Relaxed point defects in TmBiO3 (Ibca)

Each is one defect in a periodic cell, named by the atoms that it adds and removes. Nearby atoms may have rearranged, and its site needn't be the most stable one. Unless it was free, the lattice is the bulk crystal's, which may come from another functional.

Bi in place of one O atom (Bi17O47Tm16, charge -3), loosely relaxed in r2SCAN:
80
Lattice="0 10.6791 0 10.6837 0 0 0 0 -10.8995" pbc="T T T"
Bi 7.906 0.373 -10.834
Bi 8.074 5.678 -10.81
Bi 5.205 2.804 -10.621
Bi 10.562 8.195 -10.593
O 3.651 1.381 -9.675
O 1.388 6.897 -9.726
O 4.316 9.087 -9.572
O 9.425 1.654 -9.515
O 0.865 3.722 -9.486
O 8.93 9.542 -9.489
O 7.115 4.206 -9.431
O 6.7 7.159 -9.425
Bi 3.694 5.055 -9.347
O 1.242 9.617 -9.26
O 6.592 1.246 -9.13
O 9.451 6.627 -9.133
Tm 2.752 7.952 -8.29
Tm 10.294 0.047 -8.188
Tm 4.975 0.062 -8.233
Tm 0.339 5.353 -8.176
Tm 2.491 2.503 -8.12
Tm 7.996 2.696 -8.147
Tm 8.09 8.163 -8.072
Tm 6.115 5.609 -7.928
O 1.117 1.216 -7.256
O 9.428 4.217 -7.139
O 3.531 9.475 -7.088
O 6.661 9.746 -7.098
O 4.279 6.574 -7.017
O 4.125 1.608 -6.916
O 1.324 6.924 -6.922
O 6.529 3.777 -6.791
O 9.664 9.138 -6.829
O 8.96 1.283 -6.735
O 1.605 3.972 -6.683
O 7.457 6.654 -6.694
Bi 0.068 2.56 -5.736
Bi 2.755 5.632 -5.552
Bi 5.177 8.329 -5.494
Bi 8.083 4.93 -5.381
Bi 8.078 10.342 -5.431
Bi 3.002 0.007 -5.307
Bi 5.363 2.618 -5.066
Bi 10.647 7.903 -5.058
O 1.542 9.276 -4.254
O 7.074 1.212 -4.157
O 3.72 3.972 -4.239
O 4.246 6.849 -4.062
O 1.136 1.487 -4.043
O 9.487 3.653 -3.972
O 8.989 6.511 -4.046
O 6.676 9.027 -3.917
O 1.261 6.445 -3.706
O 4.222 1.207 -3.582
O 6.558 3.993 -3.609
O 9.53 9.272 -3.568
Tm 2.761 8.024 -2.878
Tm 2.683 2.554 -2.788
Tm 8.017 2.581 -2.682
Tm 4.967 5.226 -2.733
Tm 10.292 5.274 -2.723
Tm 0.382 10.602 -2.735
Tm 5.746 10.589 -2.704
Tm 8.024 7.905 -2.639
O 1.132 3.846 -2.026
O 9.424 1.05 -1.783
O 4.146 9.399 -1.792
O 6.603 6.365 -1.743
O 4.144 3.604 -1.528
O 3.583 6.548 -1.512
O 1.75 1.14 -1.365
O 6.513 1.527 -1.443
O 9.544 6.859 -1.37
O 1.306 8.996 -1.449
O 9.051 3.957 -1.175
O 6.973 9.244 -1.13
Bi 1.962 5.493 -0.567
Bi 0.011 2.573 -0.349
Bi 5.348 7.85 -0.273
Bi 2.725 10.287 -0.095

Bi in place of one O atom (Bi17O47Tm16, charge +2, atomic moments summing to 0.8 μB), loosely relaxed in r2SCAN:
80
Lattice="0 10.6791 0 10.6837 0 0 0 0 -10.8995" pbc="T T T"
Bi 8.072 0.287 -10.885
Bi 2.673 10.303 -10.871
Bi 5.41 2.56 -10.623
Bi 10.682 8.014 -10.508
Bi 3.463 4.905 -9.768
O 9.137 9.355 -9.66
O 3.679 1.262 -9.583
O 6.918 4.054 -9.613
O 9.548 1.586 -9.529
O 6.655 7.082 -9.486
O 1.25 3.71 -9.388
O 4.207 9.064 -9.424
O 1.935 6.475 -9.329
O 6.655 1.101 -9.224
O 9.566 6.542 -9.114
O 1.281 9.45 -9.076
Tm 8.037 2.66 -8.198
Tm 5.032 10.656 -8.15
Tm 10.318 10.658 -8.157
Tm 2.516 2.407 -8.069
Tm 0.417 5.304 -8.075
Tm 5.976 5.477 -8.086
Tm 8.122 8.051 -8.147
Tm 2.715 8.041 -8.045
O 9.453 4.111 -7.205
O 4.171 6.39 -7.212
O 6.689 9.528 -7.195
O 1.216 1.045 -7.131
O 4.174 1.591 -6.868
O 6.542 3.721 -6.866
O 8.971 1.266 -6.765
O 7.217 6.614 -6.786
O 9.584 9.098 -6.819
O 1.666 3.942 -6.653
O 1.2 6.947 -6.745
O 3.818 9.341 -6.621
Bi 5.419 7.991 -5.763
Bi 10.663 2.623 -5.74
Bi 2.712 0.32 -5.373
Bi 8.027 4.938 -5.445
Bi 2.696 5.628 -5.392
Bi 8.028 10.361 -5.426
Bi 5.375 2.645 -5.089
Bi 10.648 7.994 -5.063
O 1.585 9.403 -4.242
O 7.034 1.265 -4.089
O 9.483 3.69 -4.058
O 3.74 4.003 -4.146
O 8.898 6.607 -4.113
O 4.188 6.973 -4.127
O 1.234 1.559 -4.028
O 6.443 9.079 -4.01
O 4.132 1.115 -3.677
O 6.612 4.137 -3.699
O 1.245 6.514 -3.612
O 9.388 9.502 -3.603
Tm 2.723 8.147 -2.852
Tm 10.15 5.37 -2.801
Tm 2.76 2.599 -2.688
Tm 8.018 2.676 -2.711
Tm 4.989 5.288 -2.724
Tm 7.951 8.023 -2.687
Tm 0.358 10.674 -2.71
Tm 5.716 10.651 -2.682
O 1.175 4.003 -2.112
O 9.482 1.243 -1.723
O 6.571 6.462 -1.684
O 4.081 9.519 -1.729
O 3.574 6.618 -1.558
O 4.286 3.668 -1.413
O 9.409 7.039 -1.354
O 1.193 9.088 -1.438
O 6.535 1.599 -1.321
O 9.009 4.098 -1.324
O 1.661 1.278 -1.227
O 6.896 9.329 -1.177
Bi 1.8 5.683 -0.867
Bi 0.032 2.651 -0.381
Bi 5.317 7.948 -0.275
Bi 8.033 5.697 -0.018

Bi in place of one O atom (Bi17O47Tm16, charge +4, atomic moments summing to 0.8 μB), loosely relaxed in r2SCAN:
80
Lattice="0 10.6791 0 10.6837 0 0 0 0 -10.8995" pbc="T T T"
Bi 2.687 5.108 -10.888
Bi 5.362 2.551 -10.739
Bi 10.628 8.002 -10.579
O 6.799 3.946 -9.835
O 1.559 6.64 -9.673
O 4.027 8.8 -9.674
O 8.991 9.358 -9.561
O 9.674 1.635 -9.471
O 1.068 3.834 -9.535
O 6.49 6.998 -9.509
O 6.651 1.004 -9.305
O 9.402 6.492 -9.23
O 1.208 9.526 -9.246
O 3.63 1.082 -8.986
O 4.068 3.791 -8.56
Tm 5.084 10.167 -8.486
Tm 2.146 2.58 -8.259
Tm 8.113 2.669 -8.297
Tm 0.275 5.382 -8.173
Tm 5.67 5.438 -8.227
Tm 8.034 7.927 -8.177
Tm 2.566 7.997 -8.199
Tm 10.258 10.596 -8.149
Bi 4.991 2.246 -7.417
O 4.053 6.563 -7.293
O 9.317 4.223 -7.168
O 6.629 9.386 -7.23
O 1.206 0.962 -7.001
O 6.521 3.748 -7.021
O 8.905 1.266 -6.856
O 1.143 6.915 -6.871
O 3.716 9.468 -6.875
O 6.979 6.541 -6.76
O 9.478 9.009 -6.832
O 1.439 3.931 -6.709
Bi 5.312 8.002 -5.826
Bi 10.578 2.625 -5.698
Bi 7.996 5.011 -5.478
Bi 2.655 5.635 -5.482
Bi 7.981 10.346 -5.482
Bi 2.686 0.366 -5.447
Bi 10.672 8.034 -5.147
Bi 5.368 2.679 -4.515
O 9.046 6.631 -4.288
O 1.773 9.516 -4.277
O 1.294 1.644 -4.066
O 3.654 4.094 -4.05
O 4.109 6.943 -4.125
O 6.493 9.07 -4.065
O 7.072 1.27 -4.035
O 9.582 3.784 -4.011
O 1.294 6.525 -3.772
O 9.468 9.537 -3.737
O 6.541 4.09 -3.449
O 4.203 1.347 -3.307
Tm 0.404 0.051 -2.763
Tm 2.683 8.045 -2.808
Tm 8.033 8.027 -2.807
Tm 8.14 2.675 -2.673
Tm 4.906 5.424 -2.705
Tm 10.364 5.415 -2.741
Tm 5.8 10.621 -2.653
Tm 2.636 2.759 -2.618
O 6.604 6.536 -1.875
O 9.521 1.215 -1.817
O 4.122 9.465 -1.801
O 1.361 4.399 -1.582
O 9.469 6.957 -1.474
O 4.232 3.805 -1.353
O 1.257 9.156 -1.43
O 6.615 1.656 -1.343
O 9.071 4.113 -1.295
O 3.571 6.637 -1.342
O 7.072 9.39 -1.283
O 1.658 1.35 -1.246
Bi 5.34 7.963 -0.475
Bi 10.657 2.703 -0.367
Bi 7.973 5.689 -0.12
Bi 2.618 10.308 -0.055
Bi 8.122 0.263 -0.022

Bi in place of one Tm atom (Bi17O48Tm15, charge +2), loosely relaxed in r2SCAN:
80
Lattice="0 10.6791 0 10.6837 0 0 0 0 -10.8995" pbc="T T T"
Bi 7.999 0.321 -10.883
Bi 5.386 2.646 -10.55
Bi 10.668 7.998 -10.537
O 3.544 1.32 -9.565
O 6.965 4.027 -9.635
O 1.658 6.609 -9.634
O 9.011 9.395 -9.607
O 9.486 1.606 -9.509
O 6.517 6.933 -9.487
O 4.168 9.093 -9.491
O 1.238 3.635 -9.434
O 1.246 9.497 -9.158
O 6.56 1.17 -9.144
O 9.449 6.515 -9.137
O 4.076 4.078 -9.012
Bi 2.673 2.665 -8.173
Tm 8.016 2.668 -8.175
Tm 0.39 5.376 -8.191
Tm 2.673 8.007 -8.18
Tm 8.013 8.009 -8.176
Tm 4.954 10.636 -8.164
Tm 10.295 10.67 -8.208
Tm 5.732 5.344 -8.142
O 1.274 1.247 -7.327
O 9.469 4.166 -7.209
O 4.097 6.518 -7.193
O 6.578 9.5 -7.219
O 4.11 1.693 -6.917
O 1.176 6.922 -6.866
O 9.51 9.083 -6.863
O 6.546 3.73 -6.842
O 1.801 4.015 -6.788
O 9.067 1.31 -6.714
O 7.017 6.621 -6.743
O 3.68 9.405 -6.723
Bi 10.647 2.69 -5.798
Bi 5.358 8.02 -5.819
Bi 8.029 5.015 -5.468
Bi 2.671 0.339 -5.368
Bi 2.709 5.701 -5.411
Bi 8.018 10.333 -5.432
Bi 5.385 2.7 -5.063
Bi 10.677 8.006 -5.093
O 3.696 4.042 -4.161
O 9.029 6.636 -4.171
O 1.69 9.412 -4.154
O 7.012 1.285 -4.143
O 9.518 3.707 -4.054
O 4.15 6.934 -4.057
O 1.167 1.595 -4.041
O 6.525 9.079 -4.04
O 4.077 1.149 -3.699
O 6.579 4.144 -3.715
O 1.248 6.532 -3.688
O 9.434 9.513 -3.696
Tm 2.673 2.669 -2.727
Tm 8.014 2.668 -2.724
Tm 4.972 5.341 -2.731
Tm 10.304 5.351 -2.736
Tm 2.67 8.007 -2.726
Tm 8.013 8.009 -2.726
Tm 0.368 10.677 -2.722
Tm 5.725 10.667 -2.713
O 6.59 6.506 -1.761
O 4.095 9.484 -1.766
O 9.448 1.193 -1.737
O 1.272 4.196 -1.743
O 6.513 1.628 -1.395
O 4.179 3.741 -1.411
O 9.5 6.938 -1.411
O 1.193 9.084 -1.399
O 1.647 1.297 -1.291
O 9.015 4.054 -1.308
O 3.648 6.603 -1.303
O 6.995 9.377 -1.274
Bi 10.641 2.637 -0.388
Bi 5.346 8.007 -0.358
Bi 2.675 5.002 -0.092
Bi 8.008 5.682 -0.019
Bi 2.634 10.311 -0.04

Bi in place of one Tm atom (Bi17O48Tm15, charge +1, atomic moments summing to 0.9 μB), relaxed in r2SCAN:
80
Lattice="0 10.6791 0 10.6837 0 0 0 0 -10.8995" pbc="T T T"
Bi 8.017 0.329 -10.888
Bi 5.386 2.672 -10.566
Bi 10.68 8.004 -10.531
O 3.672 1.281 -9.648
O 7.012 4.048 -9.621
O 1.661 6.624 -9.619
O 9.006 9.39 -9.608
O 9.508 1.604 -9.493
O 1.137 3.733 -9.476
O 6.521 6.946 -9.494
O 4.169 9.059 -9.496
O 6.59 1.167 -9.157
O 4.098 4.197 -9.156
O 1.242 9.501 -9.153
O 9.44 6.524 -9.134
Bi 2.672 2.667 -8.177
Tm 8.015 2.668 -8.175
Tm 0.364 5.376 -8.168
Tm 5.736 5.351 -8.167
Tm 2.671 8.007 -8.177
Tm 8.013 8.007 -8.176
Tm 4.98 10.639 -8.186
Tm 10.292 10.663 -8.182
O 1.247 1.128 -7.184
O 9.438 4.17 -7.195
O 4.102 6.516 -7.2
O 6.586 9.491 -7.221
O 4.207 1.603 -6.877
O 6.523 3.732 -6.856
O 1.174 6.956 -6.857
O 9.505 9.068 -6.857
O 9.018 1.289 -6.728
O 1.675 4.054 -6.707
O 7.02 6.625 -6.741
O 3.68 9.392 -6.736
Bi 10.644 2.664 -5.784
Bi 5.346 8.012 -5.822
Bi 8.011 5.007 -5.462
Bi 2.688 0.325 -5.401
Bi 2.686 5.703 -5.416
Bi 8.01 10.33 -5.44
Bi 5.369 2.68 -5.061
Bi 10.676 8.01 -5.092
O 7.019 1.285 -4.155
O 3.676 4.057 -4.159
O 9.018 6.632 -4.174
O 1.682 9.398 -4.166
O 1.177 1.596 -4.043
O 9.509 3.719 -4.045
O 4.159 6.944 -4.044
O 6.517 9.071 -4.036
O 4.105 1.182 -3.669
O 6.579 4.149 -3.689
O 1.249 6.521 -3.684
O 9.432 9.511 -3.693
Tm 2.673 2.668 -2.726
Tm 8.014 2.668 -2.725
Tm 4.967 5.339 -2.724
Tm 10.3 5.345 -2.733
Tm 2.671 8.008 -2.727
Tm 8.013 8.008 -2.726
Tm 0.377 10.678 -2.729
Tm 5.728 10.672 -2.718
O 9.449 1.187 -1.764
O 1.242 4.16 -1.776
O 6.594 6.506 -1.762
O 4.095 9.493 -1.769
O 6.521 1.617 -1.405
O 4.168 3.742 -1.408
O 9.509 6.945 -1.416
O 1.183 9.072 -1.411
O 1.667 1.281 -1.293
O 9.01 4.052 -1.296
O 3.659 6.618 -1.289
O 7.009 9.384 -1.276
Bi 10.659 2.656 -0.389
Bi 5.35 8.005 -0.361
Bi 2.657 5.011 -0.053
Bi 8.016 5.686 -0.011
Bi 2.657 10.311 -0.038
